Relaxed surfaces of Zr7C8Hf2SbIn (R3m)

Miller indices refer to the conventional cell with roughly a = 3.3 Å, c = 86.4 Å. A slab's termination, or an adsorbate's site, needn't be the most stable one. Unless it was free, the lattice is the bulk crystal's, which may come from another functional.

A (0001) slab (8 C, 2 Hf, 1 In, 1 Sb and 7 Zr atoms), relaxed in r2SCAN with the first 13 atoms held:
19
Lattice="3.3404 0 0 -1.6702 2.8928 0 0 0 41.156" pbc="T T F"
Zr 0 0 12.587
C 0 1.929 13.867
Zr 1.67 0.964 15.258
C 0 0 16.601
Hf 0 1.929 17.925
C 1.67 0.964 19.244
Zr 0 0 20.6
C 0 1.929 21.969
Hf 1.67 0.964 23.277
C 0 0 24.613
Zr 0 1.929 25.947
C 1.67 0.964 27.345
Zr 0 0 28.63
In 0 0 7.43
Zr 0 1.929 9.934
C 1.67 0.964 11.1
C 0 1.929 30.107
Zr 1.67 0.964 31.286
Sb 0 0 33.721

A (1 0 -1 10) slab (32 C, 8 Hf, 4 In, 4 Sb and 28 Zr atoms), relaxed in r2SCAN with the first 27 atoms held:
76
Lattice="3.3404 0 0 0 30.4056 0 0 0 25.8958" pbc="T T F"
C 0 20.163 10.997
C 1.67 28.81 11.156
C 0 7.004 11.331
Zr 1.67 21.885 11.438
Zr 0 30.401 11.641
Zr 1.67 8.529 11.837
C 0 23.405 11.947
C 1.67 1.6 12.121
C 0 10.234 12.284
Zr 1.67 25.03 12.42
Hf 0 3.146 12.621
Zr 1.67 11.661 12.824
C 0 26.609 12.909
Sb 0 14.213 12.987
C 1.67 4.719 13.111
In 1.67 17.06 13.052
Zr 0 19.681 13.192
Hf 1.67 28.17 13.404
Zr 0 6.29 13.603
C 1.67 21.08 13.741
C 0 29.727 13.9
C 1.67 7.922 14.074
Zr 0 22.802 14.182
Zr 1.67 0.913 14.384
Zr 0 9.446 14.581
C 1.67 24.322 14.69
C 0 2.518 14.864
Sb 0 12.599 7.442
In 1.67 15.229 7.352
Zr 0 17.877 7.803
C 1.67 3.209 7.868
Hf 1.67 26.527 8.134
Zr 0 4.506 8.184
C 1.67 19.214 8.212
C 0 27.838 8.415
C 1.67 6.16 8.671
Zr 0 20.908 8.843
Zr 1.67 29.564 9.025
Zr 0 7.582 9.166
C 1.67 22.454 9.187
C 0 0.578 9.427
C 1.67 9.279 9.578
Zr 0 24.002 9.74
Hf 1.67 2.252 9.847
Zr 0 10.66 9.97
C 1.67 25.707 10.094
Sb 1.67 13.275 10.157
In 0 16.105 10.314
C 0 3.796 10.381
Zr 1.67 18.712 10.472
Hf 0 27.255 10.74
Zr 1.67 5.375 10.888
C 1.67 11.148 15.063
Zr 0 25.944 15.136
Hf 1.67 4.057 15.281
Zr 0 12.634 15.608
C 1.67 27.521 15.642
In 0 17.909 15.799
C 0 5.605 15.922
Zr 1.67 20.653 15.968
Hf 0 29.063 16.181
Zr 1.67 7.284 16.269
C 0 21.991 16.441
Sb 1.67 15.183 16.468
C 1.67 0.334 16.597
C 0 8.812 16.81
Zr 1.67 23.722 16.851
Zr 0 1.755 16.996
Zr 1.67 10.334 17.177
C 0 25.14 17.346
C 1.67 3.476 17.605
Zr 1.67 26.802 17.84
Hf 0 4.788 17.888
C 0 11.943 17.909
C 0 28.097 18.15
Zr 1.67 13.186 18.457

A (10-17) slab (32 C, 8 Hf, 4 In, 4 Sb and 28 Zr atoms), relaxed in r2SCAN with the first 28 atoms held:
76
Lattice="3.3404 0 0 -1.6702 29.6155 0 0 0 26.1077" pbc="T T F"
C 0 2.208 10.943
C 0 26.377 11.228
Zr 0 9.133 11.303
C 1.67 20.795 11.544
Hf 1.67 3.701 11.584
C 1.67 10.789 11.906
Hf 1.67 27.885 11.865
Zr 0 22.468 12.143
C 0 5.222 12.219
C 0 29.39 12.503
Zr 0 12.16 12.575
C 1.67 23.935 12.79
Zr 1.67 6.741 12.854
Sb 1.67 14.686 12.974
Zr 0 1.314 13.133
In 0 17.515 13.302
Zr 0 25.509 13.412
C 0 8.321 13.474
Zr 1.67 20.112 13.685
C 1.67 2.868 13.76
C 1.67 27.036 14.045
Zr 1.67 9.793 14.12
Hf 0 4.361 14.401
C 0 21.454 14.361
C 0 11.449 14.723
Hf 0 28.545 14.682
C 1.67 5.881 15.035
Zr 1.67 23.128 14.96
Zr 0 0.145 7.695
In 0 16.259 7.973
Zr 0 24.293 7.97
C 1.67 1.467 8.137
C 0 7.235 8.071
Zr 1.67 18.818 8.142
C 1.67 25.661 8.441
Zr 1.67 8.454 8.51
C 0 20.126 8.688
Hf 0 3.078 8.922
C 0 10.119 9.151
Hf 0 27.187 9.188
C 1.67 4.429 9.435
Zr 1.67 21.694 9.412
Sb 0 13.842 9.546
C 1.67 28.715 9.613
Zr 1.67 11.409 9.683
C 0 23.296 9.902
Zr 0 6.091 9.97
Zr 1.67 0.669 10.407
In 1.67 16.786 10.608
C 1.67 7.636 10.652
Zr 1.67 24.789 10.671
Zr 0 19.378 10.879
C 0 0.445 15.316
Zr 1.67 12.861 15.404
Zr 0 7.427 15.591
C 0 24.588 15.606
Zr 1.67 1.971 16.001
Sb 0 15.368 16.219
In 1.67 18.128 16.269
Zr 1.67 26.137 16.293
C 1.67 8.935 16.368
C 0 3.638 16.542
Zr 0 20.798 16.526
Zr 0 10.513 16.842
C 0 27.71 16.806
Hf 1.67 4.993 17.053
C 1.67 22.033 17.095
Hf 1.67 29.148 17.379
C 1.67 12.048 17.563
Zr 0 23.748 17.767
C 1.67 0.787 17.902
C 0 6.59 17.854
C 1.67 24.944 18.189
Zr 1.67 7.909 18.297
Zr 0 13.285 18.323
Sb 1.67 15.657 19.117

A (10-14) slab (32 C, 8 Hf, 4 In, 4 Sb and 28 Zr atoms), relaxed in r2SCAN with the first 28 atoms held:
76
Lattice="3.3404 0 0 0 29.0928 0 0 0 26.2252" pbc="T T F"
Zr 0 5.807 11.146
C 0 19.922 11.204
Zr 1.67 11.228 11.394
C 1.67 25.509 11.43
C 0 1.864 11.674
C 1.67 7.32 11.917
Sb 0 13.704 12.036
Zr 1.67 21.53 11.962
Hf 0 26.948 12.21
Hf 1.67 3.288 12.456
In 1.67 16.488 12.636
Zr 0 8.722 12.702
C 0 22.927 12.748
C 1.67 28.384 12.991
C 0 4.74 13.235
Zr 0 19.035 13.268
C 1.67 10.312 13.462
Zr 1.67 24.433 13.519
Zr 0 0.763 13.767
Zr 1.67 6.191 14.013
C 1.67 20.306 14.071
Zr 0 11.611 14.261
C 0 25.892 14.297
C 1.67 2.248 14.541
C 0 7.704 14.784
Zr 0 21.913 14.829
Sb 1.67 14.087 14.903
Hf 1.67 27.332 15.077
Zr 0 18.411 7.624
C 0 4.2 7.789
C 1.67 9.756 7.961
Zr 1.67 23.751 7.981
Zr 0 0.109 8.239
C 1.67 19.613 8.239
Zr 1.67 5.448 8.329
Zr 0 10.839 8.482
C 0 25.062 8.583
C 1.67 1.327 8.821
Sb 1.67 13.396 9.038
C 0 6.91 9.141
Zr 0 21.057 9.192
Hf 1.67 26.51 9.492
Hf 0 2.977 9.572
In 0 16.027 9.595
Zr 1.67 8.346 9.751
C 1.67 22.585 9.821
C 0 27.969 10.046
C 1.67 4.325 10.376
Zr 1.67 18.589 10.367
C 0 9.962 10.603
Zr 0 23.986 10.725
Zr 1.67 0.424 10.973
Hf 0 3.656 15.246
Zr 1.67 9.183 15.514
In 0 16.875 15.485
C 1.67 23.302 15.611
C 0 28.785 15.856
C 1.67 5.15 16.162
Zr 1.67 19.437 16.161
C 0 10.7 16.342
Zr 0 24.78 16.447
Zr 1.67 1.083 16.672
Zr 0 6.692 16.769
C 0 20.622 16.846
Zr 1.67 12.061 17.135
C 1.67 26.289 17.104
C 0 2.772 17.392
C 1.67 8.148 17.652
Zr 1.67 22.255 17.679
In 1.67 15.286 17.8
Hf 0 27.666 17.832
Hf 1.67 3.968 17.939
C 0 23.407 18.221
Zr 0 9.483 18.252
C 1.67 28.878 18.452
Sb 0 12.05 19.699

A (10-11) slab (32 C, 8 Hf, 4 In, 4 Sb and 28 Zr atoms), relaxed in r2SCAN with the first 28 atoms held:
76
Lattice="3.3404 0 0 -1.6702 28.8521 0 0 0 26.4308" pbc="T T F"
Hf 0 26.206 11.177
C 0 22.151 11.312
Zr 0 18.227 11.443
Zr 0 10.741 11.694
C 0 6.801 11.825
Hf 0 2.736 11.961
C 1.67 27.557 12.096
Zr 1.67 23.574 12.229
C 1.67 19.411 12.369
Sb 1.67 13.141 12.578
Zr 1.67 8.118 12.746
C 1.67 4.103 12.881
Zr 1.67 0.092 13.015
C 0 24.948 13.148
Zr 0 20.936 13.282
In 0 15.852 13.452
C 0 9.625 13.661
Zr 0 5.469 13.8
C 0 1.493 13.933
Hf 1.67 26.303 14.068
C 1.67 22.248 14.203
Zr 1.67 18.324 14.335
Zr 1.67 10.838 14.585
C 1.67 6.898 14.717
Hf 1.67 2.832 14.853
C 0 27.654 14.987
Zr 0 23.67 15.121
C 0 19.508 15.26
Zr 0 20.722 7.682
In 0 15.665 7.856
C 0 9.493 8.117
Zr 0 5.358 8.229
C 0 1.482 8.445
C 1.67 21.998 8.399
Hf 1.67 26.162 8.497
Zr 1.67 18.134 8.564
Zr 1.67 10.595 8.665
C 1.67 6.535 8.908
Hf 1.67 2.601 9.185
Sb 0 13.082 9.216
C 0 27.298 9.166
Zr 0 23.345 9.427
C 0 19.356 9.451
Zr 0 8.104 9.785
C 0 4.066 9.975
Zr 0 0.049 10.06
C 1.67 24.832 10.175
Zr 1.67 20.757 10.437
In 1.67 15.72 10.59
C 1.67 9.552 10.752
C 1.67 1.387 11.026
Zr 1.67 5.41 10.963
Zr 0 8.23 15.605
Sb 0 13.187 15.662
Zr 0 0.171 15.839
C 0 4.201 15.78
C 1.67 25.073 16.037
Zr 1.67 21.032 16.259
C 1.67 9.725 16.602
In 1.67 15.782 16.595
Zr 1.67 5.572 16.741
C 1.67 1.521 16.851
C 0 22.374 17.005
Hf 0 26.336 16.968
Zr 0 18.435 17.293
Zr 0 10.965 17.549
Hf 0 3.014 17.636
C 0 7.149 17.635
C 1.67 19.398 17.932
C 1.67 27.894 17.896
Zr 1.67 23.766 17.969
C 1.67 4.133 18.36
Zr 1.67 8.315 18.369
Zr 1.67 0.203 18.57
Sb 1.67 13.225 18.643
C 0 24.942 18.619
